Relaxed structures from a DFT study of Au on Si's site at the Frank partial of interstitial type in Si (Fd-3m)

They can include metastable forms and reference structures, such as a clean host or a free molecule. Learned potentials proposed many of the starting structures, and made any amorphous part.

The defect in the dipole's cell (AuSi623, charge -1), relaxed in r2SCAN:
624
Lattice="20.0514 -20.3168 -0.0005 20.2121 20.3168 -0.0013 0 0 15.3992" pbc="T T T"
Si 25.353 -12.399 0.016
Si 25.37 -10.058 0.049
Si 18.648 -9.762 0.018
Si 14.117 -9.165 0.007
Si 20.897 -9.013 0.035
Si 14.139 -6.772 0.043
Si 25.565 6.796 0.037
Si 18.798 9.019 0.035
Si 25.579 9.188 0.002
Si 21.046 9.773 0.015
Si 14.332 12.396 0.02
Si 27.654 -9.533 0.089
Si 27.656 -7.156 0.099
Si 20.928 -6.661 0.069
Si 29.929 -6.612 0.087
Si 23.206 -5.972 0.086
Si 16.375 -5.899 0.064
Si 29.934 -4.243 0.132
Si 23.263 -3.595 0.118
Si 16.393 -3.518 0.112
Si 25.547 -2.881 0.144
Si 11.804 -2.812 0.118
Si 18.674 -2.738 0.118
Si 21.049 2.75 0.116
Si 27.854 2.828 0.067
Si 23.327 3.532 0.105
Si 16.457 3.601 0.13
Si 23.333 5.914 0.058
Si 16.498 5.977 0.092
Si 9.777 6.556 0.124
Si 18.776 6.668 0.071
Si 12.043 7.134 0.109
Si 12.039 9.514 0.09
Si 14.321 10.052 0.053
Si 25.461 -0.451 0.173
Si 18.729 -0.365 0.182
Si 21.009 0.376 0.177
Si 14.169 2.89 0.159
Si 9.757 4.16 0.171
Si 14.181 0.47 0.273
Si 11.918 -0.297 0.423
Si 27.656 0.348 0.356
Si 8.294 -1.337 1.474
Si 6.006 -1.135 1.602
Si 31.224 1.283 1.585
Si 33.624 -1.126 1.747
Si 5.947 1.126 1.659
Si 33.545 1.133 1.681
Si 3.836 1.955 1.747
Si 22.073 18.351 1.74
Si 19.728 -19.148 1.763
Si 17.55 -15.999 1.85
Si 6.384 -4.763 1.843
Si 8.504 -3.632 1.841
Si 35.759 -1.938 1.783
Si 37.791 1.975 1.752
Si 22.123 16.01 1.84
Si 19.925 19.158 1.765
Si 24.113 -16.063 1.873
Si 19.745 -15.207 1.863
Si 26.44 -13.255 1.94
Si 13.067 -13.217 1.877
Si 19.749 -12.876 1.902
Si 15.254 -12.237 1.895
Si 21.983 -12.148 1.919
Si 15.272 -9.877 1.929
Si 10.81 -9.569 1.895
Si 17.502 -9.019 1.946
Si 10.858 -7.191 1.889
Si 33.318 -4.734 1.901
Si 35.609 -4.247 1.877
Si 31.148 3.62 1.853
Si 6.358 4.737 1.898
Si 33.275 4.768 1.854
Si 28.842 7.221 1.89
Si 22.195 9.034 1.942
Si 28.887 9.598 1.892
Si 24.422 9.897 1.923
Si 17.702 12.153 1.919
Si 24.428 12.253 1.888
Si 19.935 12.885 1.898
Si 26.613 13.229 1.868
Si 13.245 13.255 1.944
Si 19.929 15.217 1.859
Si 28.74 -10.447 2.019
Si 22.01 -9.813 1.956
Si 24.285 -9.188 1.976
Si 30.998 -7.513 2.023
Si 24.318 -6.826 2.003
Si 17.527 -6.656 1.984
Si 26.594 -6.206 2.022
Si 12.982 -6.03 1.971
Si 19.792 -5.879 1.999
Si 26.696 -3.805 2.035
Si 12.973 -3.594 2.033
Si 19.834 -3.514 2.036
Si 28.991 -3.199 2.048
Si 22.127 -2.784 2.048
Si 15.236 -2.737 2.043
Si 24.496 2.748 2.034
Si 19.893 3.528 2.036
Si 26.754 3.618 2.02
Si 19.92 5.892 1.998
Si 26.723 6.053 1.966
Si 13.109 6.201 2.039
Si 22.182 6.671 1.979
Si 15.389 6.823 2.013
Si 8.693 7.491 2.034
Si 15.409 9.187 1.98
Si 17.684 9.818 1.957
Si 10.957 10.43 2.019
Si 22.172 -0.406 2.111
Si 24.455 0.347 2.141
Si 17.584 0.42 2.113
Si 17.604 2.797 2.057
Si 10.792 3.153 2.131
Si 13.073 3.795 2.075
Au 28.766 -0.781 2.211
Si 15.314 -0.342 2.17
Si 10.877 0.716 2.424
Si 8.823 -0.068 3.337
Si 5.025 -1.923 3.549
Si 30.685 0.075 3.538
Si 7.148 1.596 3.579
Si 34.622 1.934 3.576
Si 20.745 -18.344 3.691
Si 32.422 -1.582 3.686
Si 2.869 -1.157 3.655
Si 36.817 -1.146 3.682
Si 2.833 1.155 3.671
Si 36.78 1.169 3.663
Si 18.907 18.355 3.69
Si 20.824 -16.002 3.783
Si 23.041 -15.265 3.801
Si 16.453 -15.23 3.778
Si 23.075 -12.952 3.841
Si 16.427 -12.907 3.815
Si 18.64 -12.098 3.83
Si 11.959 -10.222 3.823
Si 9.709 -6.536 3.805
Si 5.178 -4.212 3.759
Si 9.728 -4.146 3.789
Si 32.236 -3.891 3.835
Si 7.442 3.88 3.819
Si 29.988 4.214 3.812
Si 34.494 4.228 3.767
Si 29.994 6.589 3.813
Si 32.128 7.734 3.807
Si 27.741 10.257 3.818
Si 21.048 12.114 3.826
Si 27.785 12.62 3.797
Si 23.26 12.926 3.809
Si 16.61 12.958 3.841
Si 23.221 15.247 3.77
Si 16.635 15.272 3.801
Si 18.85 16.012 3.78
Si 25.355 -12.396 3.866
Si 25.373 -10.054 3.899
Si 18.654 -9.755 3.867
Si 27.657 -9.525 3.941
Si 14.121 -9.16 3.857
Si 20.905 -9.004 3.884
Si 27.66 -7.145 3.947
Si 14.141 -6.769 3.892
Si 20.942 -6.65 3.918
Si 23.225 -5.959 3.93
Si 16.377 -5.897 3.913
Si 23.333 3.532 3.947
Si 23.335 5.914 3.906
Si 16.498 5.977 3.941
Si 18.777 6.668 3.919
Si 25.566 6.798 3.886
Si 18.798 9.02 3.884
Si 25.58 9.189 3.85
Si 12.038 9.515 3.943
Si 21.046 9.773 3.864
Si 14.321 10.053 3.903
Si 14.332 12.397 3.869
Si 29.929 -6.585 3.973
Si 29.929 -4.206 3.971
Si 23.3 -3.577 3.958
Si 16.395 -3.517 3.96
Si 25.607 -2.881 3.96
Si 11.803 -2.812 3.968
Si 18.677 -2.737 3.964
Si 25.75 -0.455 4.026
Si 18.733 -0.365 4.027
Si 21.016 0.377 4.018
Si 21.054 2.75 3.962
Si 14.169 2.891 4.009
Si 27.94 2.908 3.988
Si 16.457 3.601 3.979
Si 9.756 4.161 4.022
Si 9.776 6.557 3.974
Si 12.042 7.135 3.96
Si 14.18 0.47 4.122
Si 28.102 0.442 4.234
Si 11.917 -0.296 4.273
Si 8.292 -1.337 5.325
Si 31.426 1.39 5.403
Si 6.004 -1.134 5.452
Si 5.945 1.127 5.508
Si 33.699 1.146 5.504
Si 19.729 -19.146 5.612
Si 35.828 -1.949 5.611
Si 33.718 -1.117 5.551
Si 3.834 1.955 5.596
Si 37.793 1.978 5.598
Si 22.072 18.353 5.589
Si 19.922 19.159 5.611
Si 24.113 -16.063 5.723
Si 17.551 -15.996 5.697
Si 19.747 -15.204 5.711
Si 13.086 -13.196 5.73
Si 15.268 -12.225 5.746
Si 10.811 -9.567 5.747
Si 10.858 -7.189 5.74
Si 6.383 -4.762 5.693
Si 35.62 -4.251 5.728
Si 8.503 -3.631 5.691
Si 31.2 3.684 5.72
Si 6.358 4.738 5.748
Si 33.316 4.797 5.711
Si 28.84 7.231 5.748
Si 28.886 9.606 5.747
Si 24.428 12.254 5.737
Si 19.935 12.886 5.747
Si 26.612 13.23 5.717
Si 19.93 15.217 5.708
Si 22.123 16.012 5.688
Si 26.44 -13.254 5.79
Si 19.752 -12.872 5.751
Si 21.987 -12.143 5.768
Si 15.279 -9.868 5.779
Si 22.016 -9.807 5.806
Si 24.291 -9.178 5.825
Si 17.508 -9.013 5.796
Si 17.532 -6.65 5.832
Si 12.982 -6.03 5.82
Si 19.797 -5.875 5.845
Si 33.327 -4.738 5.755
Si 19.92 5.893 5.846
Si 26.716 6.076 5.825
Si 22.182 6.671 5.826
Si 22.195 9.034 5.791
Si 15.409 9.187 5.829
Si 17.683 9.818 5.806
Si 24.422 9.897 5.772
Si 17.702 12.154 5.768
Si 13.25 13.252 5.797
Si 28.741 -10.445 5.87
Si 31.003 -7.514 5.881
Si 24.323 -6.812 5.855
Si 26.604 -6.195 5.875
Si 26.655 -3.783 5.901
Si 12.973 -3.594 5.882
Si 19.843 -3.51 5.88
Si 28.929 -3.132 5.936
Si 22.14 -2.781 5.884
Si 15.237 -2.737 5.891
Si 22.213 -0.404 5.919
Si 24.521 0.349 5.932
Si 17.605 2.796 5.904
Si 24.499 2.754 5.874
Si 19.894 3.528 5.881
Si 26.738 3.65 5.887
Si 13.072 3.795 5.924
Si 13.109 6.201 5.889
Si 15.389 6.824 5.862
Si 8.693 7.493 5.884
Si 10.959 10.429 5.876
Si 15.315 -0.342 6.017
Si 17.585 0.42 5.957
Si 10.791 3.153 5.981
Si 28.851 -0.668 6.292
Si 10.873 0.716 6.274
Si 8.819 -0.067 7.188
Si 30.882 0.094 7.249
Si 5.024 -1.923 7.399
Si 7.142 1.595 7.43
Si 34.66 1.944 7.446
Si 20.744 -18.343 7.542
Si 32.545 -1.578 7.485
Si 2.867 -1.157 7.505
Si 36.829 -1.144 7.535
Si 2.832 1.156 7.521
Si 36.809 1.17 7.526
Si 18.916 18.355 7.544
Si 20.824 -16.001 7.632
Si 16.467 -15.225 7.632
Si 5.178 -4.211 7.609
Si 9.727 -4.145 7.639
Si 34.512 4.235 7.627
Si 27.783 12.624 7.649
Si 23.221 15.249 7.618
Si 18.855 16.012 7.631
Si 23.042 -15.264 7.65
Si 16.432 -12.903 7.667
Si 23.077 -12.949 7.691
Si 25.357 -12.392 7.715
Si 18.645 -12.097 7.681
Si 11.958 -10.226 7.673
Si 25.376 -10.048 7.749
Si 18.654 -9.756 7.717
Si 14.12 -9.161 7.706
Si 20.903 -9.006 7.734
Si 14.141 -6.769 7.741
Si 9.709 -6.535 7.655
Si 32.25 -3.87 7.675
Si 7.441 3.879 7.67
Si 29.967 4.185 7.658
Si 29.986 6.572 7.664
Si 25.56 6.808 7.742
Si 32.124 7.727 7.657
Si 18.798 9.02 7.732
Si 25.576 9.197 7.704
Si 21.045 9.774 7.712
Si 27.739 10.262 7.671
Si 21.048 12.115 7.675
Si 14.335 12.395 7.72
Si 23.259 12.928 7.657
Si 16.613 12.956 7.693
Si 16.64 15.271 7.655
Si 27.661 -9.519 7.79
Si 27.66 -7.136 7.8
Si 20.934 -6.655 7.768
Si 29.923 -6.552 7.81
Si 23.214 -5.966 7.783
Si 16.378 -5.897 7.761
Si 29.936 -4.149 7.844
Si 23.265 -3.588 7.816
Si 16.397 -3.516 7.807
Si 25.553 -2.88 7.835
Si 11.803 -2.813 7.817
Si 18.68 -2.737 7.808
Si 21.036 0.376 7.842
Si 21.052 2.75 7.807
Si 27.899 2.844 7.818
Si 23.329 3.529 7.793
Si 16.456 3.601 7.825
Si 23.333 5.914 7.754
Si 16.497 5.977 7.789
Si 9.776 6.556 7.824
Si 18.775 6.669 7.767
Si 12.043 7.133 7.812
Si 12.04 9.513 7.795
Si 14.322 10.051 7.754
Si 25.549 -0.454 7.943
Si 18.745 -0.365 7.861
Si 14.169 2.889 7.856
Si 9.755 4.16 7.872
Si 14.177 0.468 7.967
Si 11.915 -0.297 8.12
Si 27.8 0.32 8.131
Si 8.289 -1.336 9.176
Si 31.394 1.358 9.226
Si 5.999 -1.134 9.304
Si 33.678 1.152 9.348
Si 33.736 -1.11 9.414
Si 5.94 1.126 9.361
Si 22.075 18.352 9.442
Si 19.739 -19.147 9.47
Si 6.382 -4.76 9.544
Si 8.502 -3.63 9.541
Si 35.841 -1.946 9.467
Si 3.827 1.954 9.451
Si 37.806 1.979 9.462
Si 22.126 16.011 9.54
Si 19.926 19.159 9.467
Si 24.111 -16.063 9.573
Si 17.557 -15.995 9.552
Si 19.752 -15.204 9.564
Si 26.44 -13.253 9.64
Si 13.081 -13.204 9.579
Si 19.753 -12.872 9.602
Si 15.264 -12.23 9.596
Si 21.988 -12.144 9.619
Si 15.276 -9.872 9.629
Si 10.81 -9.569 9.596
Si 17.505 -9.017 9.646
Si 10.858 -7.19 9.59
Si 33.326 -4.733 9.602
Si 35.621 -4.247 9.576
Si 31.187 3.659 9.558
Si 6.357 4.738 9.597
Si 33.306 4.787 9.558
Si 28.837 7.224 9.596
Si 22.193 9.036 9.639
Si 28.886 9.602 9.595
Si 24.416 9.906 9.622
Si 17.705 12.152 9.619
Si 24.425 12.26 9.587
Si 19.937 12.885 9.598
Si 26.611 13.233 9.569
Si 13.251 13.257 9.643
Si 19.933 15.216 9.559
Si 28.741 -10.443 9.719
Si 22.013 -9.808 9.656
Si 24.289 -9.181 9.676
Si 30.999 -7.491 9.724
Si 24.314 -6.817 9.707
Si 17.526 -6.655 9.683
Si 26.595 -6.199 9.728
Si 12.982 -6.03 9.669
Si 19.789 -5.881 9.696
Si 12.974 -3.594 9.73
Si 19.825 -3.517 9.733
Si 22.113 -2.786 9.744
Si 15.237 -2.738 9.739
Si 24.472 2.753 9.731
Si 19.888 3.528 9.727
Si 26.729 3.622 9.729
Si 19.917 5.893 9.693
Si 26.715 6.061 9.667
Si 13.111 6.196 9.737
Si 22.177 6.673 9.673
Si 15.39 6.821 9.712
Si 8.694 7.494 9.733
Si 15.412 9.184 9.679
Si 17.686 9.816 9.656
Si 10.956 10.442 9.718
Si 26.632 -3.789 9.758
Si 28.909 -3.146 9.813
Si 22.135 -0.409 9.795
Si 17.583 0.419 9.793
Si 24.399 0.354 9.834
Si 17.601 2.796 9.75
Si 10.793 3.151 9.83
Si 13.074 3.791 9.773
Si 15.314 -0.343 9.858
Si 28.815 -0.705 10.116
Si 10.877 0.714 10.123
Si 8.823 -0.067 11.036
Si 30.847 0.081 11.079
Si 5.019 -1.922 11.253
Si 32.523 -1.584 11.325
Si 7.147 1.595 11.277
Si 34.638 1.938 11.3
Si 20.737 -18.345 11.406
Si 2.861 -1.157 11.362
Si 36.829 -1.144 11.395
Si 2.826 1.155 11.379
Si 36.793 1.17 11.376
Si 18.916 18.356 11.4
Si 20.823 -16.003 11.486
Si 23.041 -15.265 11.502
Si 16.46 -15.23 11.482
Si 23.075 -12.951 11.542
Si 16.428 -12.907 11.518
Si 18.641 -12.1 11.531
Si 11.956 -10.231 11.522
Si 9.709 -6.536 11.504
Si 5.177 -4.211 11.46
Si 9.729 -4.146 11.488
Si 32.243 -3.876 11.524
Si 7.442 3.88 11.518
Si 29.959 4.17 11.5
Si 34.503 4.231 11.477
Si 29.985 6.561 11.51
Si 32.12 7.722 11.505
Si 25.574 9.198 11.546
Si 27.739 10.26 11.519
Si 21.048 12.114 11.527
Si 27.784 12.623 11.497
Si 23.258 12.928 11.511
Si 16.614 12.956 11.541
Si 23.22 15.248 11.472
Si 16.641 15.271 11.502
Si 18.855 16.012 11.48
Si 25.355 -12.394 11.566
Si 25.373 -10.051 11.599
Si 18.65 -9.759 11.568
Si 27.659 -9.523 11.64
Si 14.117 -9.165 11.556
Si 20.899 -9.01 11.584
Si 14.138 -6.772 11.591
Si 20.928 -6.659 11.619
Si 23.206 -5.971 11.635
Si 16.373 -5.9 11.612
Si 23.308 3.539 11.644
Si 23.324 5.92 11.602
Si 16.498 5.975 11.64
Si 18.777 6.667 11.619
Si 25.553 6.81 11.58
Si 18.798 9.019 11.584
Si 12.041 9.509 11.634
Si 21.046 9.772 11.564
Si 14.323 10.05 11.601
Si 14.336 12.394 11.567
Si 27.656 -7.14 11.652
Si 29.919 -6.558 11.665
Si 29.929 -4.156 11.713
Si 23.251 -3.594 11.668
Si 16.389 -3.52 11.659
Si 25.535 -2.884 11.692
Si 11.805 -2.813 11.667
Si 18.668 -2.74 11.663
Si 18.704 -0.367 11.716
Si 20.969 0.377 11.702
Si 21.034 2.751 11.657
Si 27.885 2.832 11.663
Si 14.171 2.888 11.708
Si 16.458 3.599 11.677
Si 9.757 4.159 11.72
Si 9.777 6.555 11.673
Si 12.044 7.131 11.655
Si 25.515 -0.458 11.788
Si 14.186 0.468 11.818
Si 11.921 -0.297 11.97
Si 27.775 0.304 11.956
Si 8.294 -1.337 13.024
Si 31.355 1.342 13.08
Si 6.006 -1.134 13.152
Si 5.948 1.126 13.209
Si 33.643 1.144 13.197
Si 19.712 -19.147 13.328
Si 35.816 -1.945 13.317
Si 33.703 -1.117 13.27
Si 3.837 1.954 13.298
Si 37.769 1.974 13.326
Si 22.064 18.354 13.299
Si 19.911 19.158 13.329
Si 24.113 -16.063 13.423
Si 17.547 -16 13.404
Si 19.744 -15.208 13.415
Si 13.076 -13.21 13.428
Si 15.259 -12.233 13.445
Si 10.809 -9.571 13.445
Si 10.858 -7.192 13.439
Si 6.384 -4.761 13.393
Si 33.329 -4.739 13.448
Si 35.62 -4.25 13.423
Si 8.504 -3.631 13.391
Si 31.177 3.647 13.404
Si 6.358 4.736 13.447
Si 33.295 4.78 13.408
Si 28.836 7.219 13.441
Si 28.886 9.597 13.442
Si 24.428 12.253 13.438
Si 19.935 12.885 13.449
Si 26.612 13.23 13.418
Si 19.929 15.217 13.411
Si 22.122 16.012 13.392
Si 26.44 -13.256 13.489
Si 19.748 -12.876 13.452
Si 21.983 -12.148 13.469
Si 15.273 -9.876 13.478
Si 22.009 -9.813 13.506
Si 24.285 -9.186 13.526
Si 17.502 -9.02 13.496
Si 17.523 -6.658 13.533
Si 12.981 -6.031 13.52
Si 19.785 -5.884 13.548
Si 19.919 5.892 13.548
Si 26.706 6.069 13.501
Si 22.18 6.671 13.529
Si 22.194 9.034 13.492
Si 15.41 9.186 13.529
Si 17.684 9.817 13.507
Si 24.421 9.897 13.473
Si 17.702 12.154 13.47
Si 13.251 13.251 13.489
Si 28.74 -10.449 13.567
Si 31.006 -7.527 13.559
Si 24.31 -6.823 13.557
Si 26.59 -6.207 13.58
Si 26.624 -3.798 13.608
Si 12.973 -3.595 13.582
Si 19.821 -3.52 13.585
Si 22.107 -2.789 13.597
Si 15.236 -2.738 13.593
Si 22.096 -0.411 13.627
Si 17.602 2.796 13.607
Si 24.458 2.756 13.57
Si 19.891 3.528 13.586
Si 26.708 3.644 13.559
Si 13.074 3.794 13.623
Si 13.11 6.2 13.586
Si 15.39 6.822 13.562
Si 8.693 7.49 13.582
Si 10.96 10.42 13.558
Si 28.897 -3.151 13.675
Si 15.314 -0.343 13.719
Si 17.582 0.419 13.662
Si 24.337 0.357 13.655
Si 10.793 3.152 13.68
Si 28.754 -0.698 13.966
Si 10.879 0.715 13.972
Si 8.825 -0.068 14.885
Si 30.786 0.06 14.935
Si 5.027 -1.924 15.099
Si 7.15 1.595 15.128
Si 20.746 -18.345 15.245
Si 32.477 -1.593 15.178
Si 2.871 -1.157 15.207
Si 2.834 1.155 15.222
Si 36.739 1.167 15.24
Si 34.566 1.92 15.177
Si 20.823 -16.003 15.334
Si 16.448 -15.236 15.333
Si 5.178 -4.212 15.309
Si 9.729 -4.146 15.338
Si 36.788 -1.148 15.258
Si 29.941 4.158 15.341
Si 34.489 4.22 15.329
Si 27.784 12.62 15.346
Si 23.221 15.247 15.32
Si 18.849 16.013 15.332
Si 18.885 18.357 15.258
Si 23.04 -15.266 15.351
Si 23.073 -12.954 15.391
Si 16.422 -12.913 15.367
Si 18.636 -12.104 15.381
Si 11.955 -10.232 15.371
Si 9.709 -6.536 15.354
Si 32.234 -3.895 15.363
Si 7.443 3.88 15.369
Si 29.984 6.552 15.356
Si 32.116 7.72 15.353
Si 27.74 10.257 15.368
Si 21.048 12.114 15.376
Si 23.26 12.926 15.359
Si 16.609 12.959 15.393
Si 16.635 15.274 15.355
